Relaxed crystal structures

AlB3C3 (R-3c), relaxed in r2SCAN:
{"group": "R-3c", "cell": {"a": 4.685, "c": 19.467}, "sites": [["Al", "6b", 0, 0, 0], ["B", "18e", 0.3277, 0, 0.25], ["C", "18e", 0.6615, 0, 0.25]]}
